Relaxed structures: In0.8125Ga0.1875As0.0625P0.9375/In0.5Al0.1875Ga0.3125As0.5P0.5 on InP(001)

Each layer is strained to the substrate's lattice, and an alloy is one quasirandom cell.

Bulk In0.5Al0.1875Ga0.3125As0.5P0.5, strained in its (001) plane (3 Al, 8 As, 5 Ga, 8 In and 8 P atoms), relaxed in r2SCAN+rVV10:
32
Lattice="8.3226 0 0 0 8.3226 0 0 0 11.2737" pbc="T T T"
Ga 8.232 0.022 0.758
In 8.291 4.152 0.804
Ga 4.244 8.297 0.812
Ga 4.198 4.193 0.871
As 2.062 8.228 2.04
P 6.253 0.008 2.148
P 2.176 4.254 2.146
P 6.148 4.148 2.248
Al 6.26 6.262 3.43
Ga 6.213 2.048 3.48
In 2.114 2.088 3.515
Al 2.059 6.222 3.463
P 8.307 6.225 4.676
P 8.197 2.096 4.789
As 4.175 6.337 4.785
P 4.291 1.992 4.898
Ga 4.211 0.02 6.227
In 8.234 4.195 6.237
In 8.282 8.292 6.189
In 4.241 4.154 6.287
As 2.178 0.02 7.6
As 2.06 4.141 7.724
As 6.148 8.228 7.733
P 6.255 4.257 7.842
In 6.25 2.093 9.216
Al 6.213 6.221 9.169
In 2.121 6.281 9.208
In 2.068 2.037 9.262
As 8.208 6.342 10.592
P 8.304 1.985 10.71
As 4.286 6.228 10.705
As 4.175 2.098 10.814

A superlattice of the two layers (5 Al, 12 As, 13 Ga, 30 In and 36 P atoms), relaxed in r2SCAN:
96
Lattice="8.3226 0 0 0 8.3226 0 0 0 34.1212" pbc="T T T"
In 8.315 4.192 0.627
In 0.002 8.285 0.626
In 4.17 4.179 0.653
In 4.162 8.307 0.729
P 6.248 4.17 2.108
P 2.075 4.264 2.129
P 6.278 8.311 2.149
P 2.047 8.214 2.185
In 2.087 2.1 3.525
In 6.243 2.099 3.588
Ga 2.063 6.213 3.55
In 6.266 6.221 3.598
P 4.05 6.242 4.899
P 4.138 2.079 5.02
P 0.113 6.146 4.994
As 0.035 2.186 5.134
In 4.122 4.203 6.434
In 4.113 8.282 6.44
Ga 0.05 4.258 6.479
In 0.043 8.244 6.478
P 6.342 4.194 7.771
P 1.99 4.277 7.896
P 6.232 8.315 7.867
P 2.085 8.22 7.992
In 2.055 2.11 9.305
In 6.271 2.117 9.299
Ga 2.06 6.226 9.309
In 6.26 6.226 9.309
P 4.053 6.21 10.636
P 0.106 6.242 10.701
P 0.015 2.09 10.818
P 4.15 2.115 10.752
In 4.116 8.279 12.135
In 0.051 4.205 12.249
In 4.107 4.211 12.217
In 0.048 8.289 12.239
P 6.227 4.187 13.63
P 6.205 8.304 13.592
P 2.125 8.217 13.745
P 2.093 4.275 13.802
In 2.148 2.063 15.131
In 6.166 2.074 15.058
In 6.216 6.257 15.1
Ga 2.109 6.27 15.163
P 0.071 6.329 16.471
As 8.297 1.995 16.563
P 4.094 6.238 16.56
P 4.178 2.091 16.668
Ga 4.161 4.197 17.919
In 8.316 4.226 17.945
Ga 4.198 8.293 17.872
Ga 8.273 8.253 17.878
As 2.075 8.228 19.188
P 6.235 8.288 19.208
P 2.193 4.246 19.282
P 6.121 4.17 19.314
Ga 6.203 2.039 20.547
Al 6.236 6.255 20.54
Al 2.077 6.215 20.599
In 2.109 2.086 20.653
P 8.298 6.219 21.786
P 8.175 2.093 21.897
As 4.178 6.33 21.934
P 4.301 1.987 22.013
In 8.273 8.287 23.31
Ga 4.214 0.022 23.363
In 4.244 4.142 23.428
In 8.226 4.191 23.362
As 2.173 0.019 24.735
As 2.055 4.133 24.863
As 6.148 8.224 24.875
P 6.257 4.251 24.988
Al 6.213 6.218 26.317
In 2.07 2.03 26.414
In 6.25 2.086 26.369
In 2.124 6.278 26.356
As 8.205 6.346 27.746
P 8.303 1.976 27.866
As 4.293 6.226 27.869
As 4.179 2.095 27.981
Ga 8.227 0.02 29.206
In 8.288 4.148 29.223
Ga 4.205 4.192 29.325
Ga 4.255 8.295 29.265
As 2.062 8.219 30.481
P 6.259 0.013 30.632
P 2.16 4.257 30.575
P 6.172 4.144 30.707
In 2.104 2.088 31.941
Al 2.041 6.215 31.911
Al 6.282 6.252 31.905
Ga 6.226 2.063 31.994
P 8.32 6.234 33.186
As 4.164 6.272 33.2
P 8.244 2.08 33.305
P 4.246 2.057 33.357
